Relaxed point defects in MgZnO2 (P3m1)

Each is one defect in a periodic cell, named by the atoms that it adds and removes. Nearby atoms may have rearranged, and its site needn't be the most stable one. Unless it was free, the lattice is the bulk crystal's, which may come from another functional.

O in place of one Zn atom (Mg18O37Zn17, charge +2), loosely relaxed in r2SCAN:
72
Lattice="9.7839 0 0 4.892 8.4731 0 0 0 10.2552" pbc="T T T"
Mg 4.897 2.825 -0.001
Mg 9.774 5.632 0.002
Mg 6.516 5.653 0.022
O 4.883 4.707 0.537
O 9.797 7.524 0.539
O 13.06 7.517 0.548
O 3.25 1.883 0.554
O 6.513 1.879 0.574
O 8.142 4.723 0.582
O 11.404 4.655 0.563
O 6.496 7.566 0.551
Zn 12.773 7.347 2.434
Zn 3.368 1.812 2.493
Zn 4.892 4.699 2.499
Zn 11.329 4.652 2.513
Zn 6.628 7.545 2.489
Zn 9.8 7.5 2.505
Zn 6.553 1.905 2.551
Zn 8.12 4.699 2.557
O 10.198 1.754 2.751
O 6.526 0.004 3.137
O 4.873 2.838 3.139
O 9.775 5.632 3.138
O 12.995 5.571 3.121
O 6.469 5.723 3.115
O 8.208 8.456 3.139
O 1.553 2.613 3.264
O 8.015 2.923 3.251
O 0.438 0.547 3.36
Mg 6.525 0.005 5.117
Mg 4.898 2.833 5.122
Mg 3.27 5.643 5.106
Mg 6.51 5.666 5.101
Mg 9.775 5.661 5.116
Mg 8.18 8.47 5.119
Mg 8.136 2.853 5.21
Mg 11.392 2.801 5.389
Mg 9.801 0.073 5.543
O 11.414 4.724 5.63
O 13.051 7.529 5.622
O 3.283 1.872 5.661
O 6.508 1.873 5.67
O 4.895 4.716 5.667
O 8.14 4.754 5.669
O 6.553 7.537 5.656
O 9.803 7.532 5.672
O 9.731 1.96 5.933
Zn 3.319 1.852 7.635
Zn 6.485 1.87 7.63
Zn 4.9 4.699 7.644
Zn 8.138 4.762 7.629
Zn 11.408 4.754 7.617
Zn 6.591 7.485 7.638
Zn 9.792 7.52 7.642
Zn 12.978 7.478 7.624
Zn 9.732 1.938 7.948
O 1.705 2.864 8.148
O 4.887 8.394 8.076
O 8.034 2.907 8.231
O 4.89 2.829 8.281
O 3.258 5.635 8.266
O 9.783 5.644 8.276
O 6.508 5.655 8.297
O 8.165 8.463 8.272
O 11.416 8.472 8.264
O 9.758 1.869 10.109
Mg 1.664 2.816 10.146
Mg 4.88 8.408 10.097
Mg 6.52 0.018 10.236
Mg 8.091 2.863 10.237
Mg 3.248 5.609 10.235
Mg 8.162 8.47 10.241

O in place of one Zn atom (Mg18O37Zn17, charge -2), loosely relaxed in r2SCAN:
72
Lattice="9.7839 0 0 4.892 8.4731 0 0 0 10.2552" pbc="T T T"
Mg 3.257 0.004 0.005
Mg 4.907 2.834 0.002
Mg 3.263 5.653 0.041
Mg 4.904 8.451 0.005
Mg 8.225 2.83 0.228
O 8.168 4.822 0.423
O 6.508 1.865 0.55
O 4.91 4.715 0.542
O 6.539 7.514 0.54
O 9.802 7.545 0.51
O 3.294 1.882 0.551
O 11.411 4.72 0.557
O 13.044 7.535 0.554
O 8.691 2.998 2.326
Zn 8.189 4.847 2.434
Zn 6.389 1.756 2.501
Zn 3.181 1.884 2.545
Zn 4.887 4.702 2.539
Zn 6.488 7.531 2.533
Zn 9.762 7.509 2.493
Zn 11.36 4.619 2.568
Zn 13.076 7.575 2.562
O 4.879 2.812 3.123
O 6.559 5.592 3.138
O 13.033 5.638 3.077
O 11.365 8.381 3.15
O 8.159 8.45 3.106
O 9.798 5.69 3.17
O 4.912 8.263 3.235
O 1.798 2.896 3.295
O 7.927 2.39 3.456
Mg 3.267 5.656 5.04
Mg 3.268 0.001 5.077
Mg 6.532 0.001 5.111
Mg 9.798 0.049 5.132
Mg 4.9 2.815 5.092
Mg 6.544 5.637 5.11
Mg 9.794 5.647 5.131
Mg 1.625 2.804 5.193
Mg 8.214 2.77 5.335
O 4.891 4.706 5.644
O 3.302 1.855 5.69
O 6.5 1.863 5.727
O 8.174 4.7 5.698
O 11.436 4.739 5.674
O 6.56 7.523 5.66
O 9.783 7.539 5.662
O 13.04 7.525 5.666
O 9.835 1.865 5.918
Zn 4.874 4.703 7.631
Zn 11.456 4.731 7.632
Zn 6.537 7.53 7.625
Zn 13.047 7.511 7.631
Zn 9.784 7.556 7.63
Zn 3.292 1.868 7.652
Zn 6.526 1.889 7.703
Zn 8.165 4.698 7.708
Zn 9.809 1.87 8.012
O 1.757 2.895 8.247
O 6.508 5.645 8.22
O 9.816 5.674 8.221
O 4.896 2.837 8.287
O 8.083 2.863 8.322
O 3.28 5.651 8.309
O 4.898 8.339 8.262
O 8.162 8.464 8.284
O 11.418 8.461 8.267
Mg 6.55 0.002 10.235
O 9.852 1.861 10.222
Mg 1.675 2.841 10.243
Mg 6.512 5.663 10.188
Mg 9.823 5.67 10.188

O in place of one Zn atom (Mg18O37Zn17, charge -4), loosely relaxed in r2SCAN:
72
Lattice="9.7839 0 0 4.892 8.4731 0 0 0 10.2552" pbc="T T T"
Mg 4.848 2.844 0.075
Mg 6.488 5.68 0.097
O 9.766 1.906 0.21
Mg 12.989 5.689 0.197
Mg 8.174 8.463 0.236
O 6.501 1.889 0.494
O 4.869 4.721 0.529
O 8.152 4.735 0.492
O 11.319 4.675 0.459
O 9.878 7.483 0.451
O 13.042 7.645 0.49
O 3.212 1.911 0.608
O 6.471 7.569 0.619
Zn 11.324 4.591 2.443
Zn 10.008 7.406 2.447
Zn 6.624 1.911 2.509
Zn 8.19 4.604 2.508
Zn 4.83 4.727 2.54
Zn 13.121 7.655 2.477
Zn 3.084 1.827 2.656
O 12.898 5.727 2.652
Zn 6.46 7.707 2.666
O 8.407 8.327 2.855
O 5.004 2.806 3.036
O 6.591 5.549 3.011
O 6.593 0.023 3.14
O 8.189 2.802 3.15
O 9.796 5.588 3.141
O 2.488 3.418 3.529
O 4.801 7.346 3.608
O 1.523 0.966 3.875
Mg 12.992 5.735 4.767
Mg 3.088 0.099 4.896
Mg 1.591 2.661 5.028
Mg 4.746 2.9 4.988
Mg 6.38 5.757 4.964
Mg 0.119 0.109 5.061
Mg 6.456 0.071 5.12
Mg 8.099 2.864 5.08
Mg 9.708 5.681 5.121
O 6.419 1.974 5.643
O 4.784 4.779 5.623
O 8.03 4.769 5.632
O 9.677 7.604 5.597
O 11.366 4.801 5.658
O 12.941 7.58 5.691
O 3.316 1.862 5.797
O 9.655 1.969 5.83
O 6.584 7.493 5.82
Zn 6.424 1.969 7.611
Zn 8.03 4.748 7.599
Zn 4.794 4.769 7.631
Zn 11.427 4.751 7.581
Zn 13.013 7.515 7.611
Zn 9.684 7.599 7.573
Zn 3.252 1.859 7.709
Zn 6.543 7.536 7.727
Zn 9.719 1.921 7.781
O 6.457 0.055 8.179
O 11.424 2.877 8.228
O 9.711 5.684 8.153
O 14.647 8.445 8.238
O 4.837 2.894 8.337
O 8.036 2.894 8.262
O 6.444 5.653 8.354
O 12.985 5.692 8.393
O 3.252 0.01 8.458
Mg 6.53 0.045 10.14
Mg 9.752 5.634 10.116
Mg 9.794 0.041 10.199
Mg 8.139 2.841 10.249
Mg 11.396 2.809 10.193

O in place of one Zn atom (Mg18O37Zn17, charge +1, atomic moments summing to 0.9 μB), loosely relaxed in r2SCAN:
72
Lattice="9.7839 0 0 4.892 8.4731 0 0 0 10.2552" pbc="T T T"
Mg 8.124 2.848 0.032
O 9.775 1.872 0.272
O 3.269 1.875 0.544
O 6.505 1.869 0.546
O 4.891 4.71 0.536
O 6.52 7.544 0.54
O 9.794 7.53 0.54
O 13.055 7.521 0.542
O 8.146 4.733 0.58
O 11.419 4.696 0.587
Zn 12.801 7.389 2.433
Zn 3.304 1.854 2.498
Zn 6.5 1.875 2.508
Zn 11.353 4.643 2.55
Zn 4.901 4.695 2.503
Zn 6.665 7.511 2.466
Zn 9.78 7.514 2.507
Zn 8.145 4.712 2.551
O 9.958 1.637 2.752
O 4.872 2.83 3.143
O 9.784 5.645 3.15
O 13.025 5.615 3.134
O 6.487 5.706 3.138
O 3.296 0.001 3.153
O 6.517 0 3.151
O 9.978 0.384 3.197
O 1.698 2.759 3.222
O 7.984 2.901 3.203
Mg 3.285 0.005 5.134
Mg 6.521 0.015 5.135
Mg 4.897 2.827 5.128
Mg 3.271 5.642 5.123
Mg 6.517 5.665 5.123
Mg 9.78 5.654 5.13
Mg 8.155 2.84 5.168
Mg 11.402 2.815 5.244
Mg 9.788 0.073 5.341
O 13.057 7.537 5.619
O 6.527 7.556 5.641
O 3.271 1.881 5.675
O 6.522 1.887 5.678
O 4.9 4.713 5.66
O 8.146 4.735 5.671
O 11.418 4.72 5.654
O 9.798 7.531 5.666
O 9.768 1.936 5.79
Zn 4.9 4.701 7.638
Zn 8.152 4.721 7.647
Zn 11.413 4.718 7.637
Zn 6.55 7.516 7.636
Zn 9.796 7.519 7.638
Zn 13.025 7.512 7.626
Zn 3.287 1.873 7.651
Zn 6.525 1.895 7.65
Zn 9.776 1.919 7.805
O 4.891 8.438 8.198
O 11.425 8.472 8.245
O 1.678 2.847 8.26
O 4.897 2.83 8.268
O 8.116 2.862 8.298
O 3.264 5.649 8.254
O 9.792 5.645 8.275
O 6.519 5.657 8.267
O 8.165 8.463 8.25
Mg 3.274 0.001 10.215
Mg 6.519 0.007 10.208
Mg 1.649 2.825 10.243
Mg 4.893 2.826 10.237
Mg 3.257 5.62 10.223
Mg 6.522 5.646 10.238
Mg 4.893 8.45 10.186
Mg 9.786 5.635 10.253

O in place of one Zn atom (Mg18O37Zn17, charge -1, atomic moments summing to 0.9 μB), relaxed in r2SCAN:
72
Lattice="9.7839 0 0 4.892 8.4731 0 0 0 10.2552" pbc="T T T"
Mg 3.257 0.007 0.017
Mg 1.663 2.838 0.014
Mg 3.264 5.651 0.024
Mg 4.897 8.456 0.023
O 9.819 1.876 0.056
Mg 8.186 2.842 0.107
O 4.909 4.706 0.534
O 8.157 4.807 0.462
O 9.801 7.537 0.517
O 3.291 1.885 0.565
O 6.514 1.871 0.552
O 11.414 4.723 0.557
O 6.535 7.524 0.566
O 13.038 7.53 0.557
O 8.666 3.03 2.338
Zn 8.208 5 2.408
Zn 6.33 1.706 2.48
Zn 4.898 4.699 2.519
Zn 9.778 7.519 2.494
Zn 3.178 1.89 2.558
Zn 11.414 4.627 2.559
Zn 13.082 7.531 2.558
Zn 6.459 7.589 2.558
O 4.906 2.813 3.141
O 3.274 5.624 3.105
O 6.557 5.615 3.134
O 8.168 8.452 3.114
O 9.827 5.681 3.168
O 4.875 8.324 3.244
O 11.387 8.384 3.168
O 1.747 2.879 3.266
O 8.014 2.401 3.356
Mg 4.898 2.815 5.116
Mg 3.27 5.64 5.068
Mg 6.538 5.636 5.114
Mg 9.802 5.643 5.139
Mg 8.162 8.467 5.088
Mg 11.426 8.452 5.136
Mg 0.014 0.021 5.155
Mg 1.632 2.793 5.176
Mg 8.222 2.766 5.366
O 3.301 1.852 5.694
O 6.523 1.863 5.696
O 4.899 4.701 5.655
O 8.172 4.687 5.666
O 11.432 4.718 5.674
O 6.559 7.514 5.664
O 9.783 7.531 5.665
O 13.044 7.51 5.682
O 9.835 1.854 5.881
Zn 4.873 4.701 7.634
Zn 11.446 4.706 7.631
Zn 6.542 7.53 7.627
Zn 13.063 7.51 7.643
Zn 9.782 7.551 7.631
Zn 3.286 1.863 7.66
Zn 6.519 1.878 7.691
Zn 8.156 4.712 7.681
Zn 9.816 1.866 7.965
O 6.513 5.644 8.23
O 9.804 5.661 8.222
O 4.901 2.829 8.276
O 1.735 2.869 8.272
O 8.094 2.862 8.286
O 3.271 5.643 8.296
O 4.908 8.367 8.278
O 8.163 8.461 8.293
O 11.422 8.461 8.257
Mg 4.895 2.829 10.247
Mg 6.496 5.68 10.196
Mg 9.827 5.666 10.185
Mg 11.438 8.468 10.225

O in place of one Zn atom (Mg18O37Zn17, charge -3, atomic moments summing to 0.9 μB), loosely relaxed in r2SCAN:
72
Lattice="9.7839 0 0 4.892 8.4731 0 0 0 10.2552" pbc="T T T"
Mg 8.141 2.837 0.03
Mg 3.272 -0.001 0.096
Mg 4.863 2.851 0.052
Mg 6.497 5.678 0.075
O 9.766 1.899 0.236
O 9.842 7.501 0.448
O 6.495 1.884 0.513
O 8.154 4.74 0.508
O 11.379 4.731 0.458
O 13.013 7.56 0.466
O 3.243 1.895 0.555
O 4.857 4.737 0.558
O 6.504 7.564 0.58
Zn 11.345 4.729 2.429
Zn 9.952 7.438 2.435
Zn 13.001 7.563 2.436
Zn 6.58 1.921 2.522
Zn 8.165 4.633 2.516
Zn 3.158 1.811 2.576
Zn 4.859 4.747 2.577
Zn 6.524 7.691 2.605
O 8.386 8.359 2.92
O 12.954 5.67 3.022
O 6.549 0.025 3.124
O 4.927 2.82 3.077
O 6.573 5.621 3.06
O 9.774 5.626 3.132
O 8.105 2.849 3.178
O 2.138 3.217 3.311
O 4.798 7.68 3.385
O 1.49 0.991 3.853
Mg 3.096 0.104 4.92
Mg 4.823 2.87 5.042
Mg 6.459 5.71 5.022
Mg 12.988 5.705 5.001
Mg 6.471 0.047 5.102
Mg 9.843 0.117 5.071
Mg 11.341 2.704 5.063
Mg 8.12 2.847 5.103
Mg 9.728 5.674 5.109
O 4.839 4.756 5.638
O 9.691 7.593 5.598
O 6.452 1.935 5.66
O 11.365 4.737 5.661
O 8.077 4.75 5.658
O 12.982 7.582 5.681
O 3.297 1.905 5.754
O 6.536 7.503 5.765
O 9.666 1.954 5.872
Zn 6.462 1.937 7.628
Zn 4.866 4.741 7.63
Zn 8.076 4.737 7.625
Zn 11.404 4.705 7.599
Zn 9.706 7.578 7.567
Zn 13.033 7.554 7.615
Zn 3.252 1.881 7.684
Zn 6.523 7.545 7.688
Zn 9.727 1.916 7.839
O 6.472 0.03 8.19
O 9.745 5.677 8.173
O 4.861 2.878 8.318
O 8.041 2.893 8.293
O 11.436 2.866 8.274
O 6.476 5.663 8.338
O 13.016 5.672 8.26
O 14.652 8.436 8.278
O 3.252 0.012 8.361
Mg 9.759 5.641 10.135
Mg 6.517 0.036 10.151
Mg 13.027 5.664 10.232
Mg 9.783 0.029 10.253
Mg 11.395 2.818 10.253

Mg in place of one O atom (Mg19O35Zn18, charge +2), loosely relaxed in r2SCAN:
72
Lattice="9.7839 0 0 4.892 8.4731 0 0 0 10.2552" pbc="T T T"
Mg 4.836 2.859 0.003
Mg 6.454 0.031 0.102
Mg 8.091 2.869 0.095
Mg 11.378 2.857 0.077
Mg 12.999 5.667 0.077
O 6.57 7.504 0.259
O 3.231 1.895 0.543
O 9.732 1.888 0.529
O 4.87 4.734 0.54
O 13.019 7.577 0.531
O 6.454 1.925 0.588
O 11.362 4.74 0.599
O 8.066 4.863 0.645
O 9.609 7.533 0.646
Zn 7.701 6.839 1.699
Zn 9.709 1.601 2.541
Zn 3.212 1.861 2.511
Zn 4.89 4.766 2.508
Zn 13.252 7.742 2.543
Zn 6.455 1.922 2.552
Zn 11.434 4.698 2.568
Zn 8.212 4.561 2.667
Zn 9.926 7.568 2.672
O 11.314 2.759 3.09
O 4.83 2.865 3.125
O 9.762 5.665 3.143
O 6.558 5.816 3.121
O 13.053 5.773 3.09
O 8.033 8.368 3.119
O 6.596 0.044 3.155
O 8.15 2.74 3.157
Mg 6.114 7.771 3.473
Mg 6.533 0.036 5.137
Mg 4.859 2.847 5.102
Mg 8.128 2.801 5.138
Mg 11.359 2.829 5.077
Mg 9.794 5.648 5.128
Mg 13.014 5.698 5.076
Mg 3.287 0.034 5.192
Mg 6.511 5.613 5.188
O 6.417 7.596 5.487
O 3.222 1.916 5.625
O 4.846 4.733 5.621
O 8.158 4.703 5.628
O 9.792 7.538 5.631
O 6.486 1.906 5.715
O 11.417 4.709 5.653
O 9.753 1.977 5.806
O 12.95 7.516 5.808
Mg 9.657 0.075 5.959
Zn 3.222 1.982 7.597
Zn 4.786 4.69 7.591
Zn 8.177 4.69 7.605
Zn 11.409 4.708 7.634
Zn 9.807 7.519 7.61
Zn 6.473 1.907 7.704
Zn 6.556 7.513 7.723
Zn 9.744 2.071 7.806
Zn 12.856 7.465 7.804
O 3.263 0.044 8.075
O 9.747 0.019 8.076
O 6.487 5.626 8.068
O 4.845 2.853 8.279
O 11.42 2.865 8.347
O 13.013 5.62 8.347
O 9.763 5.66 8.261
O 6.424 0.035 8.379
O 8.073 2.892 8.373
Mg 3.261 0.13 10.029
Mg 6.411 5.585 10.019
Mg 9.757 0.017 10.167
Mg 9.775 5.658 10.232

Mg in place of one O atom (Mg19O35Zn18, charge +4), loosely relaxed in r2SCAN:
72
Lattice="9.7839 0 0 4.892 8.4731 0 0 0 10.2552" pbc="T T T"
Mg 6.469 0.02 0.037
Mg 3.255 5.59 0.041
Mg 9.755 5.629 0.076
O 9.779 1.885 0.391
O 6.525 7.522 0.4
O 3.237 1.869 0.456
O 6.508 1.892 0.541
O 4.896 4.686 0.541
O 11.394 4.641 0.603
O 8.11 4.681 0.555
O 9.72 7.541 0.603
O 13.033 7.524 0.554
Zn 9.724 2.336 2.224
Zn 6.89 7.249 2.231
Zn 3.33 1.923 2.386
Zn 12.652 7.301 2.412
Zn 6.497 1.89 2.498
Zn 4.892 4.678 2.498
Zn 8.108 4.677 2.52
Zn 11.398 4.619 2.572
Zn 9.705 7.552 2.569
O 6.464 0.001 3.137
O 4.871 2.81 3.112
O 8.147 2.791 3.13
O 3.236 5.592 3.134
O 9.764 5.633 3.087
O 6.495 5.653 3.134
O 3.073 0.041 3.243
O 1.569 2.631 3.241
Mg 1.571 0.903 4.272
Mg 4.872 2.811 5.078
Mg 8.156 2.787 5.109
Mg 9.781 5.641 5.064
Mg 3.275 5.668 5.108
Mg 6.495 5.665 5.112
Mg 11.441 8.468 5.113
Mg 8.326 8.364 5.438
O 9.884 1.768 5.535
Mg 11.411 3.023 5.463
O 6.477 7.671 5.548
O 3.155 1.817 5.561
O 6.507 1.867 5.638
O 4.873 4.698 5.639
O 8.158 4.706 5.607
O 11.412 4.851 5.719
O 9.907 7.451 5.719
O 12.963 7.479 5.765
Mg 14.542 8.394 6.072
Zn 3.303 1.895 7.606
Zn 6.485 1.862 7.605
Zn 4.856 4.682 7.606
Zn 8.164 4.708 7.578
Zn 9.751 1.978 7.734
Zn 11.379 4.815 7.695
Zn 9.859 7.444 7.695
Zn 6.59 7.455 7.733
Zn 12.822 7.401 7.77
O 11.426 2.847 8.08
O 8.181 8.463 8.094
O 14.646 8.459 8.081
O 4.879 2.815 8.221
O 8.117 2.827 8.179
O 6.51 5.611 8.176
O 6.477 0.028 8.34
O 3.263 5.591 8.343
O 9.737 5.618 8.354
Mg 3.288 0.012 10.095
Mg 1.658 2.839 10.086
Mg 8.076 2.836 10.145
Mg 6.496 5.575 10.143
Mg 14.635 8.443 10.128
Mg 4.894 2.822 10.196

Mg in place of one O atom (Mg19O35Zn18, charge +3, atomic moments summing to 0.5 μB), relaxed in r2SCAN:
72
Lattice="9.7839 0 0 4.892 8.4731 0 0 0 10.2552" pbc="T T T"
Mg 6.479 0.01 0.062
Mg 3.25 5.603 0.064
Mg 9.762 5.633 0.05
O 9.772 1.882 0.379
O 6.517 7.517 0.381
O 3.248 1.873 0.491
O 6.511 1.895 0.537
O 4.899 4.688 0.537
O 8.119 4.686 0.531
O 13.047 7.532 0.536
O 11.391 4.655 0.6
O 9.73 7.533 0.6
Zn 9.68 2.081 2.271
Zn 6.64 7.338 2.273
Zn 3.318 1.914 2.429
Zn 6.497 1.884 2.5
Zn 4.884 4.679 2.501
Zn 8.118 4.686 2.5
Zn 12.929 7.463 2.473
Zn 11.384 4.651 2.562
Zn 9.723 7.529 2.561
O 4.875 2.812 3.129
O 8.143 2.803 3.119
O 6.5 5.646 3.122
O 9.756 5.63 3.115
O 13.022 5.632 3.113
O 11.391 8.457 3.115
O 3.068 0.028 3.232
O 1.561 2.639 3.236
Mg 1.365 0.787 4.128
Mg 4.898 2.825 5.099
Mg 8.169 2.792 5.096
Mg 9.782 5.644 5.088
Mg 6.506 5.673 5.099
Mg 13.051 5.667 5.091
Mg 11.435 8.464 5.094
Mg 11.44 2.988 5.307
Mg 8.311 8.407 5.295
O 3.206 1.846 5.585
O 9.885 1.773 5.559
O 6.529 1.863 5.643
O 4.879 4.718 5.643
O 8.155 4.704 5.62
O 6.482 7.669 5.56
O 11.415 4.809 5.71
O 9.873 7.477 5.71
O 12.944 7.469 5.781
Mg 14.534 8.387 6.076
Zn 3.294 1.888 7.603
Zn 6.489 1.862 7.615
Zn 4.858 4.688 7.615
Zn 8.163 4.706 7.592
Zn 9.783 1.984 7.728
Zn 11.391 4.775 7.69
Zn 6.614 7.474 7.729
Zn 9.835 7.471 7.69
Zn 12.81 7.395 7.783
O 14.642 8.45 8.072
O 3.293 0.003 8.165
O 1.657 2.84 8.157
O 4.883 2.818 8.225
O 8.129 2.821 8.181
O 6.513 5.622 8.178
O 9.752 5.626 8.326
O 6.469 0.03 8.354
O 3.261 5.585 8.355
Mg 1.654 2.834 10.145
Mg 6.503 5.586 10.149
Mg 14.642 8.451 10.115
Mg 3.283 0.011 10.15
Mg 4.892 2.822 10.202
Mg 8.091 2.836 10.151

Zn in place of one O atom (Mg18O35Zn19, charge +2), loosely relaxed in r2SCAN:
72
Lattice="9.7839 0 0 4.892 8.4731 0 0 0 10.2552" pbc="T T T"
Mg 1.651 2.849 0.026
Mg 8.13 2.833 0.015
Mg 6.511 0.019 0.058
Mg 3.26 5.632 0.055
O 6.578 7.499 0.306
O 3.268 1.878 0.535
O 9.785 1.866 0.499
O 4.91 4.708 0.535
O 8.144 4.727 0.54
O 13.08 7.554 0.529
O 6.514 1.899 0.565
O 11.402 4.72 0.589
O 9.76 7.54 0.576
Zn 7.005 7.199 2.12
Zn 3.262 1.885 2.503
Zn 6.511 1.899 2.53
Zn 9.768 1.864 2.459
Zn 8.211 4.636 2.513
Zn 4.898 4.694 2.504
Zn 13.117 7.577 2.503
Zn 11.42 4.714 2.558
Zn 9.849 7.533 2.55
O 4.879 2.822 3.133
O 8.183 2.782 3.128
O 11.383 2.791 3.12
O 6.557 5.637 3.115
O 9.78 5.656 3.136
O 13.072 5.701 3.112
O 8.096 8.439 3.129
O 11.474 8.472 3.125
Zn 5.537 8.283 3.728
Mg 3.257 0.027 5.137
Mg 6.499 0.01 5.106
Mg 4.878 2.837 5.108
Mg 8.137 2.835 5.108
Mg 11.386 2.832 5.109
Mg 6.493 5.654 5.107
Mg 9.776 5.653 5.109
Mg 13.023 5.665 5.098
O 6.349 7.646 5.476
O 3.238 1.902 5.643
O 4.867 4.727 5.642
O 8.132 4.733 5.637
O 9.755 7.538 5.646
O 6.514 1.888 5.66
O 11.403 4.711 5.657
O 9.758 1.937 5.764
O 12.934 7.498 5.796
Mg 9.601 0.062 6.129
Zn 3.263 1.933 7.616
Zn 6.495 1.884 7.635
Zn 4.848 4.683 7.612
Zn 8.17 4.704 7.606
Zn 11.403 4.71 7.632
Zn 9.795 7.518 7.619
Zn 9.774 2.099 7.782
Zn 12.813 7.402 7.794
Zn 6.575 7.504 7.791
O 9.746 0.012 8.109
O 6.506 5.635 8.144
O 3.266 0.025 8.157
O 6.452 0.033 8.341
O 4.885 2.831 8.26
O 1.666 2.854 8.31
O 8.09 2.861 8.301
O 3.251 5.586 8.337
O 9.775 5.654 8.261
Mg 0.005 0.003 10.143
Mg 3.333 0.054 10.126
Mg 6.514 5.561 10.108
Mg 4.891 2.828 10.238
Mg 9.788 5.657 10.248

Zn in place of one O atom (Mg18O35Zn19, charge +4), relaxed in r2SCAN:
72
Lattice="9.7839 0 0 4.892 8.4731 0 0 0 10.2552" pbc="T T T"
Mg 6.466 0.018 0.028
Mg 3.252 5.59 0.029
Mg 9.755 5.629 0.051
O 9.779 1.873 0.398
O 6.517 7.525 0.403
O 3.25 1.875 0.487
O 6.515 1.888 0.543
O 4.894 4.694 0.543
O 8.112 4.682 0.54
O 11.39 4.652 0.607
O 9.721 7.535 0.606
O 13.031 7.523 0.55
Zn 9.719 2.298 2.234
Zn 6.855 7.254 2.235
Zn 3.337 1.927 2.416
Zn 12.666 7.309 2.41
Zn 6.497 1.885 2.498
Zn 4.885 4.679 2.499
Zn 8.102 4.672 2.503
Zn 11.379 4.657 2.562
Zn 9.725 7.522 2.56
O 4.882 2.815 3.127
O 8.148 2.79 3.125
O 3.231 5.595 3.139
O 9.746 5.626 3.106
O 6.495 5.651 3.131
O 11.355 8.468 3.139
O 3.057 0.044 3.235
O 1.574 2.632 3.231
Zn 1.429 0.824 4.185
Mg 4.906 2.831 5.097
Mg 8.162 2.79 5.105
Mg 9.774 5.642 5.088
Mg 6.504 5.659 5.109
Mg 13.049 5.658 5.118
Mg 11.429 8.467 5.119
Mg 11.452 2.986 5.359
Mg 8.307 8.421 5.353
O 9.886 1.764 5.517
O 6.477 7.658 5.539
O 3.23 1.862 5.614
O 6.528 1.866 5.643
O 4.88 4.717 5.644
O 8.154 4.698 5.613
O 11.404 4.812 5.71
O 9.868 7.471 5.707
O 12.954 7.475 5.763
Mg 14.54 8.39 6.063
Zn 3.32 1.914 7.63
Zn 6.489 1.865 7.61
Zn 4.859 4.69 7.61
Zn 8.162 4.705 7.583
Zn 11.378 4.788 7.687
Zn 6.609 7.469 7.733
Zn 9.837 7.46 7.685
Zn 9.781 1.973 7.77
Zn 12.812 7.398 7.765
O 3.288 0.007 8.137
O 1.653 2.843 8.138
O 14.65 8.452 8.071
O 4.903 2.832 8.241
O 8.134 2.819 8.175
O 6.514 5.626 8.174
O 6.47 0.028 8.333
O 3.257 5.59 8.333
O 9.742 5.624 8.333
Mg 3.286 0.021 10.122
Mg 1.665 2.835 10.127
Mg 8.082 2.832 10.143
Mg 6.495 5.58 10.139
Mg 14.631 8.439 10.119
Mg 4.901 2.826 10.208

Zn in place of one O atom (Mg18O35Zn19, charge -2), loosely relaxed in r2SCAN:
72
Lattice="9.7839 0 0 4.892 8.4731 0 0 0 10.2552" pbc="T T T"
Mg 8.156 2.856 0.011
Mg 6.502 0.031 0.097
Mg 3.281 5.603 0.096
O 9.825 1.926 0.343
O 6.588 7.548 0.291
O 3.325 1.911 0.516
O 8.179 4.728 0.523
O 11.386 4.709 0.518
O 9.774 7.513 0.522
O 6.548 1.91 0.571
O 4.94 4.706 0.559
O 13.039 7.522 0.55
Zn 6.554 7.76 2.284
Zn 10.028 1.771 2.359
Zn 3.34 1.926 2.52
Zn 11.295 4.637 2.498
Zn 8.127 4.693 2.519
Zn 9.705 7.477 2.501
Zn 6.598 1.91 2.56
Zn 4.958 4.758 2.555
Zn 12.814 7.314 2.55
O 8.308 2.78 3.042
O 6.567 5.813 3.046
O 3.304 0.036 3.125
O 1.717 2.841 3.145
O 4.973 2.857 3.141
O 3.181 5.44 3.085
O 11.299 8.468 3.067
O 9.756 5.64 3.151
Zn 14.532 8.351 3.611
Mg 8.214 2.773 5.028
Mg 6.503 5.728 5.034
Mg 3.222 0.016 5.095
Mg 1.626 2.796 5.105
Mg 4.931 2.85 5.104
Mg 9.778 5.642 5.116
Mg 13.041 5.687 5.066
Mg 11.444 8.448 5.064
O 3.294 1.901 5.631
O 6.562 1.865 5.635
O 4.899 4.747 5.643
O 8.118 4.69 5.582
O 11.413 4.691 5.649
O 9.76 7.543 5.622
O 9.798 1.881 5.79
O 6.496 7.568 5.762
O 12.816 7.407 6.015
Mg 14.509 8.408 6.089
Zn 3.329 1.923 7.602
Zn 6.549 1.872 7.623
Zn 4.898 4.724 7.626
Zn 8.142 4.697 7.563
Zn 11.437 4.714 7.619
Zn 9.81 7.539 7.594
Zn 9.792 2.039 7.795
Zn 6.633 7.489 7.787
Zn 12.83 7.406 7.954
O 14.629 8.46 8.143
O 3.323 0.052 8.216
O 1.716 2.842 8.248
O 4.941 2.845 8.246
O 9.782 5.651 8.201
O 8.111 2.865 8.295
O 6.538 5.613 8.262
O 6.429 0.058 8.396
O 3.275 5.539 8.399
Mg 0.002 0.004 10.194
Mg 3.334 0.051 10.169
Mg 1.704 2.85 10.2
Mg 4.949 2.85 10.221
Mg 6.55 5.632 10.235
Mg 9.783 5.652 10.178
